Relaxed crystal structures

TaNb3Se2 (C2/m), relaxed in r2SCAN:
{"group": "C2/m", "cell": {"a": 14.043, "b": 3.429, "c": 9.338, "beta": 92.38}, "sites": [["Ta", "4i", 0.2442, 0, 0.3776], ["Nb", "4i", 0.0858, 0, 0.6461], ["Nb", "4i", 0.2826, 0, 0.8771], ["Nb", "4i", 0.4148, 0, 0.6011], ["Se", "4i", 0.0766, 0, 0.186], ["Se", "4i", 0.3603, 0, 0.1399]]}

Ta2NbSe2S4 (Cm), relaxed in r2SCAN:
{"group": "Cm", "cell": {"a": 5.885, "b": 10.129, "c": 6.842, "beta": 106.38}, "sites": [["Ta", "4b", 0, 0.1649, 0], ["Nb", "2a", 0.4953, 0, 0.0013], ["Se", "4b", 0.2516, 0.3322, 0.2618], ["S", "2a", 0.0826, 0, 0.7629], ["S", "2a", 0.2383, 0, 0.2362], ["S", "4b", 0.0907, 0.3321, 0.771]]}

HfTaSe4 (Pm), relaxed in r2SCAN:
{"group": "Pm", "cell": {"a": 6.207, "b": 3.553, "c": 7.072, "beta": 106.84}, "sites": [["Hf", "1a", 0, 0, 0], ["Ta", "1b", 0.5209, 0.5, -0.0002], ["Se", "1a", 0.4297, 0, 0.2405], ["Se", "1a", 0.2707, 0, 0.7594], ["Se", "1b", 0.9214, 0.5, 0.2522], ["Se", "1b", 0.7552, 0.5, 0.7484]]}

Ta5Nb4 (Fmmm), relaxed in r2SCAN:
{"group": "Fmmm", "cell": {"a": 4.672, "b": 9.909, "c": 14.017}, "sites": [["Ta", "4a", 0, 0, 0], ["Ta", "8h", 0, 0.3352, 0], ["Ta", "8i", 0, 0, 0.3308], ["Nb", "16m", 0, 0.1689, 0.1653]]}
